Relaxed structures: amorphous Ge50Ba38Nb12 oxide

A learned potential made each cell by melting and quenching, and DFT then relaxed it at 0 K.

A cell of the glass, with its volume free (Ba14Ge19Nb4O62), relaxed in r2SCAN+rVV10:
99
Lattice="11.6366 0 0 0 11.6366 0 0 0 11.6366" pbc="T T T"
O 4.213 7.496 0.287
O 2.177 9.23 0.341
Ge 0.889 7.981 0.432
Ge 9.052 6.843 0.475
Ge 3.409 5.941 0.617
Ba 2.147 0.128 1.005
O 11.338 1.167 1.053
O 8.309 8.252 1.098
O 1.673 6.585 1.186
Ba 9.571 10.545 1.184
O 11.334 8.618 1.471
O 6.774 0.119 1.639
Ba 6.042 8.936 1.786
O 3.735 5.158 2.123
O 9.157 5.927 2.08
O 10.883 3.773 2.169
Ba 6.401 5.138 2.208
O 4.4 10.959 2.33
O 5.387 2.491 2.375
Nb 11.277 1.935 2.733
O 1.489 2.051 2.843
O 9.339 1.257 2.881
Nb 5.717 0.796 2.986
Nb 9.784 4.847 3.47
Ba 1.101 7.665 3.672
O 3.608 8.604 3.657
O 2.019 10.644 3.803
Ba 3.21 3.49 3.945
O 6.002 7.037 3.923
O 8.797 10.208 3.873
Ge 3.806 10.471 3.953
O 8.151 4.339 4.095
Ge 8.745 0.253 4.181
O 11.353 0.456 4.214
O 7.037 0.789 4.363
O 4.305 0.528 4.5
O 10.697 3.187 4.544
O 10.519 6.106 4.61
Ge 4.928 8.057 4.776
O 5.314 9.804 4.929
Ge 0.751 10.95 5.005
O 2.108 5.761 5.141
O 0.114 9.427 5.511
O 9.208 0.781 5.85
Ge 10.098 2.304 5.932
Ba 9.249 8.502 5.876
O 4.474 4.819 6.309
O 4.09 7.629 6.282
Ge 3.248 6.091 6.405
O 1.558 11.494 6.525
Ba 7.254 4.77 6.574
Ba 6.012 0.014 6.699
O 11.616 2.014 6.828
O 5.653 2.53 6.761
O 2.559 3.042 6.841
Ba 11.599 5.054 6.799
O 7.031 7.407 6.79
O 9.301 3.296 7.086
Ge 4.266 3.326 7.346
Nb 1.672 1.464 7.588
O 2.263 5.989 7.838
O 10.927 7.478 7.94
O 8.719 10.033 7.913
O 3.529 0.973 8.132
Ge 6.19 7.79 8.232
O 5.438 9.437 8.249
Ba 0.896 9.508 8.322
O 5.285 6.295 8.665
O 9.245 5.575 8.91
Ba 9.833 1.172 8.989
O 4.228 3.745 9.047
O 0.96 1.389 9.241
O 0.341 5.411 9.347
O 5.747 0.091 9.484
O 6.873 4.083 9.464
Ge 1.899 6.396 9.548
Ge 10.591 6.719 9.531
O 3.007 7.86 9.461
Ge 9.158 9.611 9.543
Ge 3.959 0.279 9.708
O 7.011 8.258 9.738
Ge 5.314 4.947 9.785
Ge 6.293 9.963 9.832
O 2.971 10.466 9.857
O 10.603 10.549 9.949
Ge 8.454 4.624 10.158
O 0.634 7.656 10.318
O 9.534 8.034 10.292
O 7.888 10.571 10.495
O 9.22 3.132 10.617
O 2.594 5.303 10.755
Ge 3.532 8.876 10.829
O 3.833 1.292 11.1
O 5.087 9.742 11.141
O 10.457 6.049 11.345
Ba 6.286 1.986 11.399
Ba 0.251 3.796 11.407
O 7.81 5.68 11.447
O 5.046 4.919 11.493

A cell of the glass, with its volume free (Ba14Ge18Nb4O60), relaxed in r2SCAN+rVV10:
96
Lattice="11.8332 0 0 0 11.8332 0 0 0 11.8332" pbc="T T T"
O 7.28 11.301 0.187
Ge 9.152 2.578 0.284
O 5.023 3.955 0.611
O 9.632 0.985 0.668
O 7.541 3.009 0.901
O 10.366 3.721 0.883
Nb 8.931 11.017 0.874
Ba 3.331 6.073 1.229
Ba 5.309 9.739 1.192
O 10.693 7.047 1.578
O 0.847 4.952 1.834
Ba 8.177 6.866 2.096
O 1.392 7.784 2.113
O 3.532 1.827 2.16
Ge 11.365 3.877 2.333
O 7.98 9.663 2.338
O 3.033 10.59 2.323
O 5.431 7.27 2.648
O 10.031 11.157 2.694
O 0.146 2.296 2.765
Nb 0.161 6.631 2.82
Ge 3.35 0.319 2.948
Ba 5.71 2.843 2.997
Ba 0.639 10.138 3.304
O 10.586 4.894 3.512
O 5.088 0.201 3.597
Ge 8.754 10.478 3.681
O 4.118 5.052 3.807
O 6.838 5.064 3.944
O 1.894 0.507 4.017
Ge 5.523 6.201 4.006
Ge 1.011 2.016 4.304
O 1.451 5.958 4.32
O 11.341 7.803 4.317
O 7.722 11.742 4.34
O 2.341 3.138 4.53
O 8.567 7.147 4.714
Ge 2.668 4.829 4.84
Ge 6.06 11.429 4.928
O 5.998 9.684 5.134
O 9.579 9.815 5.094
Ge 9.869 8.068 5.282
O 5.299 6.941 5.629
O 11.803 1.974 5.657
Ba 8.956 4.729 5.672
O 3.245 8.957 5.677
O 0.85 10.279 5.844
Ge 4.945 8.609 6.068
O 3.668 11.688 6.082
O 6.155 0.647 6.308
Ge 2.469 10.445 6.368
O 2.862 5.08 6.518
Ba 10.109 0.189 6.736
Ba 1.273 7.268 6.689
O 10.374 7.576 6.91
Ge 4.645 0.86 7.242
O 7.206 3.571 7.218
O 4.05 2.442 7.253
Ba 1.521 2.801 7.769
O 5.105 8.905 7.759
Ba 5.036 4.745 7.906
O 9.756 3.622 8.011
O 9.176 9.878 8.049
O 2.428 10.325 8.137
O 8.254 1.051 8.407
O 0.048 0.251 8.463
Ge 10.158 8.548 8.458
Nb 8.173 2.846 8.639
O 0.826 5.455 8.557
O 3.211 7.077 8.746
O 4.941 11.81 8.72
O 0.041 9.081 8.754
Ge 0.836 10.67 8.956
O 6.268 7.174 9.203
Ge 4.606 8.021 9.342
Ba 7.177 10.531 9.448
O 2.614 1.078 9.546
Ge 2.189 5.797 9.618
O 3.117 4.337 9.773
O 9.931 7.456 9.756
O 6.521 3.361 9.894
Nb 3.476 11.36 10.048
Ba 10.681 5.146 10.178
O 4.5 9.542 10.227
O 9.141 3.049 10.471
O 1.635 10.536 10.543
Ge 6.483 7.017 10.97
O 1.532 6.403 11.103
O 4.698 7.088 11.134
Ge 6.496 3.911 11.545
O 7.283 5.528 11.546
Ba 0.122 8.492 11.525
O 9.862 10.092 11.518
O 4.138 0.078 11.614
Ba 2.957 2.502 11.648
O 7.23 8.311 11.786

A cell of the glass, with its volume free (Ba14Ge18Nb6O65), relaxed in r2SCAN+rVV10:
103
Lattice="11.9443 0 0 0 11.9443 0 0 0 11.9443" pbc="T T T"
Ba 6.924 5.253 0.241
O 9.285 4.169 0.727
O 2.527 5.585 0.65
Ba 5.114 1.177 0.834
Ba 0.579 1.565 0.825
O 4.68 7.056 0.771
Nb 2.375 10.357 0.863
Ge 0.76 5.689 1.047
O 0.212 4.089 1.214
O 10.056 0.161 1.361
O 6.252 9.153 1.373
Ge 7.577 10.274 1.59
Ge 8.823 7.709 1.799
O 10.555 7.45 1.954
Ge 4.886 8.311 1.993
O 0.774 9.361 1.965
O 2.365 11.797 1.99
O 6.923 11.737 2.199
O 7.643 6.623 2.315
Ge 9.623 3.757 2.362
O 5.814 4.026 2.376
O 3.498 9.278 2.362
O 8.727 9.338 2.541
O 8.289 2.415 2.683
O 1.017 6.521 2.677
Ge 0.054 8 2.804
O 10.791 2.469 2.878
Nb 9.914 0.735 3.078
Ba 3.255 4.772 3.322
Ge 6.733 2.975 3.375
O 5.738 1.52 3.558
O 5.181 7.61 3.608
O 9.557 4.874 3.662
O 11.279 11.91 3.991
Ge 6.778 0.158 4.116
O 8.526 11.759 4.145
O 11.6 8.644 4.363
Ba 1.754 10.668 4.39
O 5.566 10.837 4.4
O 1.677 3.241 4.779
Ba 7.355 6.058 4.774
Nb 5.185 9.067 4.935
O 7.214 3.405 5.004
O 4.837 4.963 5.21
Ba 11.186 4.153 5.526
O 6.848 0.795 5.871
O 2.348 0.544 6.045
O 9.471 1.731 5.956
O 6.528 8.591 6
O 3.763 9.189 6.022
Ge 2.007 2.244 6.147
Ge 11.73 8.089 6.087
O 0.155 6.452 6.187
Ba 10.203 11.159 6.301
Nb 7.894 2.356 6.547
O 0.581 9.526 6.647
Ge 4.69 4.186 6.717
O 9.982 8.43 6.724
O 3.542 2.826 6.882
O 8.857 4.022 7.055
Ba 4.658 0.366 7.276
O 0.599 2.466 7.301
O 7.012 6.131 7.324
O 6.059 3.377 7.483
O 4.028 5.439 7.817
Ge 8.198 5.242 8.156
Ba 5.393 7.82 8.277
O 11.478 11.877 8.438
O 7.649 1.75 8.481
O 9.758 6.069 8.489
Nb 9.724 8.011 8.573
Ge 0.307 1.448 8.764
Ba 1.607 10.11 8.922
O 4.281 10.339 9.003
O 2.036 1.035 9.204
O 11.355 8.199 9.28
O 4.653 1.95 9.511
Ge 3.748 5.001 9.492
O 7.942 7.563 9.469
Nb 6.43 2.855 9.583
O 7.834 4.354 9.633
O 9.126 9.694 9.602
O 2.437 3.859 9.665
Ge 3.001 2.214 10.115
O 11.478 2.207 10.13
O 3.492 6.631 10.108
O 5.243 4.448 10.192
Ge 5.186 10.576 10.48
Ba 8.936 0.519 10.595
Ba 10.733 4.649 10.604
O 6.115 9.032 10.567
O 6.298 11.877 10.593
Ge 7.894 8.89 10.733
O 6.97 2.46 11.251
O 1.108 10.945 11.588
O 0.078 6.616 11.717
O 2.355 8.543 11.685
Ba 11.175 9.117 11.73
O 2.919 2.058 11.81
Ge 3.137 7.028 11.795
O 8.673 7.729 11.94
O 8.261 10.31 11.914
O 4.049 10.771 11.858

A cell of the glass, with its volume free (Ba14Ge19Nb4O62), relaxed in r2SCAN+rVV10:
99
Lattice="11.8062 0 0 0 11.8062 0 0 0 11.8062" pbc="T T T"
O 11.734 1.295 0.019
O 3.705 5.988 0.037
Ge 0.824 9.645 0.009
Ba 10.751 3.744 0.086
O 8.718 1.626 0.167
O 2.293 8.802 0.17
O 11.089 8.82 0.25
O 5.246 1.357 0.496
O 2.618 1.042 0.756
O 6.379 8.727 0.839
Nb 2.178 5.544 1.013
Ba 9.622 10.997 1.054
Ge 0.953 0.745 1.278
O 6.08 4.161 1.333
O 4.505 10.817 1.264
O 0.735 10.773 1.473
O 3.198 3.84 1.573
Ge 4.049 0.727 1.783
Ba 7.502 6.202 1.855
Ge 6.026 10.157 1.894
O 0.709 4.28 2.036
O 7.295 11.247 2.058
O 9.455 4.424 2.212
Ba 11.164 6.831 2.204
Ba 7.56 2.063 2.412
Ge 4.723 3.827 2.37
O 2.022 6.75 2.392
O 9.36 8.637 2.746
Ba 2.779 9.203 2.723
O 0.524 1.458 2.816
O 4.798 2.106 2.918
O 3.314 0.185 3.343
Ge 0.927 3.147 3.314
O 5.33 9.567 3.428
O 9.497 0.658 3.489
O 5.065 4.801 3.775
Ge 9.758 4.282 3.965
O 7.178 7.623 4.232
Ge 8.628 8.657 4.276
O 2.253 2.79 4.393
O 11.332 3.417 4.424
O 10.136 5.913 4.44
O 8.343 3.444 4.51
O 4.322 7.376 4.471
Ge 5.688 8.466 4.753
O 8.008 10.236 4.846
Nb 3.835 1.409 4.906
Ge 9.172 11.576 4.883
Ge 4.56 5.751 5.175
O 10.712 10.626 5.195
O 5.495 0.824 5.391
Ba 0.35 1.233 5.741
O 9.443 8.124 5.796
O 3.02 5.385 5.953
O 2.821 0.394 6.053
O 4.233 2.92 6.232
O 5.915 5.649 6.231
O 9.094 0.665 6.446
O 5.755 8.962 6.38
Ba 6.939 3.158 6.485
Ge 10.39 9.453 6.479
Ba 11.354 6.095 6.77
O 0.108 8.757 6.929
O 9.361 4.343 7.133
Ge 3.332 4.106 7.177
Ba 4.704 11.001 7.451
Ba 7.346 7.23 7.625
O 1.762 3.395 7.744
O 9.482 10.131 7.813
O 11.717 11.371 7.929
Ge 9.944 0.132 8
O 10.774 1.837 8.097
Ge 10.03 3.415 8.393
O 2.462 9.622 8.414
O 4.246 4.584 8.558
O 1.603 6.042 8.556
Nb 0.688 9.669 8.648
O 9.606 7.091 8.926
O 11.315 4.305 9.232
Ge 1.316 4.493 9.198
O 9.01 0.258 9.486
O 8.77 3.185 9.63
O 0.069 8.24 9.657
O 6 8.249 9.723
O 4.111 0.346 9.763
Ba 1.61 1.201 9.751
O 6.542 1.64 9.933
Ba 3.326 7.462 9.857
Ge 8.276 1.624 10.328
O 0.661 10.682 10.395
O 1.935 3.676 10.592
Nb 10.042 7.733 10.571
Ge 5.474 0.449 10.795
Ba 4.622 3.72 10.87
O 8.579 8.989 10.887
Ge 6.81 9.144 10.933
O 6.592 10.896 10.866
O 9.575 6.405 11.722
O 0.725 5.942 11.778

A cell of the glass, with its volume free (Ba14Ge19Nb4O62), relaxed in r2SCAN+rVV10:
99
Lattice="11.6693 0 0 0 11.6693 0 0 0 11.6693" pbc="T T T"
Ge 8.883 4.256 0.046
Ge 4.74 1.341 0.187
O 6.195 6.307 0.173
O 6.188 9.852 0.188
O 0.44 3.927 0.402
O 3.98 2.933 0.532
O 3.804 0.003 0.73
Ge 0.88 5.583 0.698
O 8.742 2.643 0.795
Ge 10.719 11.255 0.982
O 0.179 9.905 1.111
O 6.26 1.294 1.21
O 2.567 5.214 1.177
O 8.755 5.51 1.293
O 9.126 10.716 1.409
O 7.581 7.806 1.514
Ge 7.042 5.939 1.705
Ge 7.278 2.619 1.786
Ge 2.97 3.573 1.831
O 6.488 4.145 1.999
O 0.216 6.446 2.03
O 11.3 0.827 2.089
O 1.794 2.33 2.249
Ba 10.037 8.164 2.228
Ba 2.07 11.276 2.47
O 10.677 3.602 2.751
O 3.581 9.11 2.943
Ba 7.108 10.871 2.866
O 7.685 1.833 3.317
Nb 0.081 2.351 3.31
O 6.3 6.287 3.282
O 3.592 4.088 3.382
Ba 2.43 6.616 3.56
O 6.079 8.903 4.206
O 1.036 3.8 4.386
O 8.706 7.684 4.403
Ge 7.008 7.394 4.501
O 10.244 1.762 4.642
Ge 8.692 2.569 4.619
O 8.425 4.259 4.593
Ba 10.586 5.518 4.709
Nb 4.251 9.359 4.692
O 3.605 11.201 4.727
O 1.143 0.842 4.758
Ba 5.804 4.166 4.896
O 3.65 2.216 5.225
Ge 2.615 3.704 5.201
O 0.321 7.712 5.154
O 3.335 7.991 5.368
Ge 2.69 0.784 5.603
O 8.031 10.997 5.584
O 3.426 5.137 5.736
O 7.615 2.162 6.002
O 6.499 6.704 6.012
Ba 10.708 11.348 6.238
Ge 7.489 0.504 6.739
O 10.631 3.888 6.746
O 4.965 9.561 6.663
O 1.909 3.138 6.835
Ge 0.434 8.18 6.811
O 1.576 9.607 6.87
O 5.751 0.563 7.202
O 2.674 0.396 7.309
Ba 4.274 6.94 7.439
Ge 0.31 3.177 7.525
O 10.643 8.867 7.525
Ba 8.01 8.394 7.583
O 0.928 6.775 7.823
O 11.664 1.431 7.922
O 8.639 0.672 8.044
Ge 5.287 10.682 7.967
Ba 8.627 3.451 8.24
Ge 2.222 10.562 8.203
O 5.556 4.685 8.597
O 7.986 6.049 8.88
O 6.671 10.201 8.862
O 0.642 4.082 9.045
O 3.815 10.488 9.007
Ba 3.429 3.076 9.174
O 0.903 10.997 9.297
Ge 1.764 6.753 9.422
O 3.109 5.714 9.48
O 2.116 8.492 9.526
Ge 11.626 0.874 9.698
Nb 6.502 5.641 9.818
O 5.946 7.577 9.83
O 10.293 2.188 9.985
O 5.285 1.4 10.234
Ba 11.145 8.917 10.19
Ba 7.798 0.176 10.52
O 1.101 1.925 10.527
Ge 11.528 3.401 10.499
O 10.128 4.661 10.593
O 8.587 8.734 10.574
O 7.401 4.148 10.741
O 0.742 6.613 10.918
O 10.618 11.492 10.856
Nb 7.015 8.307 11.384
Ba 3.66 9.307 11.44

A cell of the glass, with its volume free (Ba14Ge18Nb4O60), relaxed in r2SCAN+rVV10:
96
Lattice="11.6775 0 0 0 11.6775 0 0 0 11.6775" pbc="T T T"
O 0.396 1.012 0.225
O 3.377 2.728 0.159
Ge 8.397 7.372 0.152
Ba 4.624 7.401 0.492
Ba 11.633 6.308 0.627
O 2.671 5.549 0.762
O 8.862 5.788 0.843
Ge 6.909 9.903 0.807
O 3.154 11.492 0.926
Ba 10.203 10.75 1.113
O 5.184 9.949 1.153
Ba 5.675 2.173 1.302
O 7.323 8.207 1.32
Ba 1.469 2.706 1.943
O 7.965 3.142 1.903
O 2.887 8.631 1.852
O 7.624 11.03 1.982
Ge 8.045 4.828 2.09
Ge 3.601 10.179 2.083
O 6.409 5.482 2.361
O 0.069 4.71 2.758
O 4.034 3.75 2.93
O 11.555 7.285 3.044
O 10.728 0.742 3.083
Ba 2.387 6.544 3.438
O 0.431 9.962 3.473
O 5.922 0.949 3.558
Ge 5.257 4.778 3.625
O 8.945 5.226 3.564
O 9.35 9.117 3.605
Ge 6.842 11.173 3.606
O 3.748 10.669 3.728
O 1.578 1.243 3.981
O 6.162 9.609 4.022
Nb 0.231 11.667 4.227
Nb 10.821 5.173 4.289
O 4.728 6.339 4.252
Nb 10.884 8.465 4.265
Ba 8.188 2.55 4.574
Ba 7.517 7.376 4.675
O 6.077 3.976 4.934
O 8.003 11.563 4.857
O 10.599 3.597 5.12
Ba 3.82 1.576 5.151
O 10.138 6.901 5.244
Nb 4.634 9.585 5.349
O 0.812 5.571 5.386
O 2.851 8.792 5.59
O 10.542 11.232 5.626
O 0.13 8.774 6.051
O 1.492 11.352 6.081
Ge 8.899 10.841 6.214
O 2.891 3.802 6.316
O 5.484 8.245 6.295
Ge 1.581 9.67 6.441
O 4.84 10.971 6.443
O 8.566 9.194 6.641
Ge 1.557 4.772 6.751
Ba 4.895 5.616 6.801
Ba 10.914 1.739 7.086
O 8.367 3.274 7.08
O 7.644 6.271 7.231
O 8.675 0.21 7.571
O 2.188 6.251 7.621
O 0.401 3.988 7.865
Ge 8.211 4.767 7.892
Ba 10.313 7.677 7.854
O 1.728 9.285 8.182
Ba 6.514 8.956 8.569
O 9.646 5.355 8.831
O 6.92 4.327 9.146
O 5.029 6.714 9.225
O 10.01 2.821 9.256
Ge 11.048 4.344 9.332
O 0.047 0.907 9.428
Ba 7.62 1.481 9.423
Ge 2.027 6.122 9.359
O 0.291 5.952 9.679
O 2.946 4.701 9.757
Ge 2.313 9.263 9.805
O 2.812 0.509 9.954
Ge 6.123 5.629 10.005
O 2.342 7.576 10.323
O 3.954 9.774 10.268
Ge 1.203 0.231 10.548
O 7.269 6.911 10.532
Ge 10.777 1.94 10.697
O 1.089 10.127 10.756
O 5.554 0.546 10.88
O 7.457 9.995 10.878
O 11.535 3.629 10.979
Ge 4.049 11.465 11.018
O 9.395 1.115 11.307
Ge 3.48 4.369 11.431
O 5.281 4.813 11.356
O 9.875 8.13 11.428
